Relaxed structures from a DFT study of atomic Ru adsorbed on Ru(0001) precovered with 23.6 B per nm²

They can include metastable forms and reference structures, such as a clean host or a free molecule. Learned potentials proposed many of the starting structures, and made any amorphous part.

A slab (B24Ru65), relaxed in rev-vdW-DF2 with the first 32 atoms held:
89
Lattice="10.8425 0 0 -5.4212 9.3898 0 0 0 22.5" pbc="T T F"
Ru 0 1.565 6
Ru 2.711 1.565 6
Ru 5.421 1.565 6
Ru 8.132 1.565 6
Ru -1.355 3.912 6
Ru 1.355 3.912 6
Ru 4.066 3.912 6
Ru 6.777 3.912 6
Ru -2.711 6.26 6
Ru 0 6.26 6
Ru 2.711 6.26 6
Ru 5.421 6.26 6
Ru -4.066 8.607 6
Ru -1.355 8.607 6
Ru 1.355 8.607 6
Ru 4.066 8.607 6
Ru 1.355 0.783 8.138
Ru 4.066 0.783 8.138
Ru 6.777 0.783 8.138
Ru 9.487 0.783 8.138
Ru 0 3.13 8.138
Ru 2.711 3.13 8.138
Ru 5.421 3.13 8.138
Ru 8.132 3.13 8.138
Ru -1.355 5.477 8.138
Ru 1.355 5.477 8.138
Ru 4.066 5.477 8.138
Ru 6.777 5.477 8.138
Ru -2.711 7.825 8.138
Ru 0 7.825 8.138
Ru 2.711 7.825 8.138
Ru 5.421 7.825 8.138
Ru 5.381 1.6 10.224
Ru 8.116 1.576 10.2
Ru -1.36 3.881 10.244
Ru 6.805 3.903 10.247
Ru 5.443 6.245 10.222
Ru 2.7 6.281 10.221
Ru 0.035 1.572 10.254
Ru 2.681 1.572 10.256
Ru 1.399 3.919 10.286
Ru 4.049 3.923 10.283
Ru -2.718 6.255 10.262
Ru 0 6.272 10.258
Ru -4 8.639 10.265
Ru -1.369 8.577 10.284
Ru 1.37 8.582 10.264
Ru 4.042 8.598 10.256
Ru 6.713 0.764 12.271
Ru 9.514 0.758 12.319
Ru 5.446 7.792 12.258
Ru 4.061 0.786 12.368
Ru 0.063 3.127 12.352
Ru 5.379 3.129 12.39
Ru -1.35 5.468 12.372
Ru 1.371 5.505 12.39
Ru 4.081 5.55 12.412
Ru 6.755 5.446 12.498
Ru -0.002 7.831 12.491
Ru 1.269 0.768 12.576
Ru 8.115 3.04 12.56
Ru -2.757 7.755 12.602
Ru 2.708 3.217 12.682
Ru 2.675 7.898 12.663
B 8.092 1.341 13.716
B -1.191 3.757 13.855
B 2.695 1.577 13.951
B 2.71 6.135 13.963
B 5.061 9.254 13.956
B 6.584 3.903 14.052
B -1.206 6.861 14.089
B -1.313 8.517 14.14
B 5.537 0.083 14.163
B 4.177 2.375 14.204
B 5.32 5.292 14.211
B 8.141 4.387 14.256
B 0.258 4.469 14.29
B 1.879 4.629 14.311
B 3.601 4.562 14.31
B -4.327 8.482 14.332
B -2.898 9.31 14.334
B 3.391 9.265 14.271
B 1.724 9.385 14.252
B -2.777 6.119 14.364
B 6.516 6.701 14.374
Ru 4.49 7.299 14.572
B 3.997 0.724 14.681
B 5.065 3.67 14.657
B -1.297 5.266 14.663

A slab (B24Ru65), relaxed in rev-vdW-DF2 with the first 32 atoms held:
89
Lattice="10.8425 0 0 -5.4212 9.3898 0 0 0 22.5" pbc="T T F"
Ru 0 1.565 6
Ru 2.711 1.565 6
Ru 5.421 1.565 6
Ru 8.132 1.565 6
Ru -1.355 3.912 6
Ru 1.355 3.912 6
Ru 4.066 3.912 6
Ru 6.777 3.912 6
Ru -2.711 6.26 6
Ru 0 6.26 6
Ru 2.711 6.26 6
Ru 5.421 6.26 6
Ru -4.066 8.607 6
Ru -1.355 8.607 6
Ru 1.355 8.607 6
Ru 4.066 8.607 6
Ru 1.355 0.783 8.138
Ru 4.066 0.783 8.138
Ru 6.777 0.783 8.138
Ru 9.487 0.783 8.138
Ru 0 3.13 8.138
Ru 2.711 3.13 8.138
Ru 5.421 3.13 8.138
Ru 8.132 3.13 8.138
Ru -1.355 5.477 8.138
Ru 1.355 5.477 8.138
Ru 4.066 5.477 8.138
Ru 6.777 5.477 8.138
Ru -2.711 7.825 8.138
Ru 0 7.825 8.138
Ru 2.711 7.825 8.138
Ru 5.421 7.825 8.138
Ru 2.693 1.573 10.244
Ru 5.405 1.597 10.224
Ru 8.116 1.571 10.198
Ru 6.805 3.908 10.249
Ru -0.006 6.282 10.228
Ru 2.71 6.292 10.212
Ru 5.449 6.272 10.233
Ru 0.037 1.571 10.257
Ru -1.366 3.873 10.255
Ru 1.391 3.909 10.278
Ru 4.043 3.915 10.273
Ru -2.721 6.262 10.259
Ru -4.047 8.613 10.31
Ru -1.353 8.589 10.27
Ru 1.382 8.57 10.276
Ru 4.049 8.592 10.28
Ru 4.069 0.803 12.327
Ru 6.734 0.765 12.3
Ru 9.52 0.763 12.324
Ru -1.346 5.501 12.347
Ru 1.346 5.502 12.326
Ru 4.112 5.494 12.339
Ru 0.057 3.142 12.368
Ru 5.393 3.128 12.384
Ru 5.489 7.775 12.431
Ru 8.14 3.057 12.518
Ru 6.755 5.468 12.499
Ru 0.011 7.824 12.457
Ru 1.28 0.782 12.56
Ru -2.713 7.809 12.567
Ru 2.688 3.261 12.669
Ru 2.722 7.894 12.7
B 8.089 1.4 13.815
B 2.725 6.123 13.783
B 2.729 1.6 13.939
B -1.219 3.823 13.855
B 5.126 9.278 13.992
B 6.545 3.947 14.102
B -1.234 6.902 14.076
B -1.289 8.555 14.136
B 0.203 9.353 14.084
B 4.107 2.541 14.186
B 8.095 4.486 14.174
B 0.224 4.535 14.29
B 3.572 4.595 14.268
B 1.841 4.717 14.293
B 5.291 5.42 14.259
B -2.855 6.235 14.266
B -4.236 8.437 14.253
B 1.879 9.322 14.313
B 3.534 9.327 14.297
B -2.855 9.365 14.349
B 6.32 6.729 14.382
B -1.36 5.335 14.648
B 4.109 0.805 14.663
Ru 6.113 1.898 14.746
B 5.035 3.822 14.785
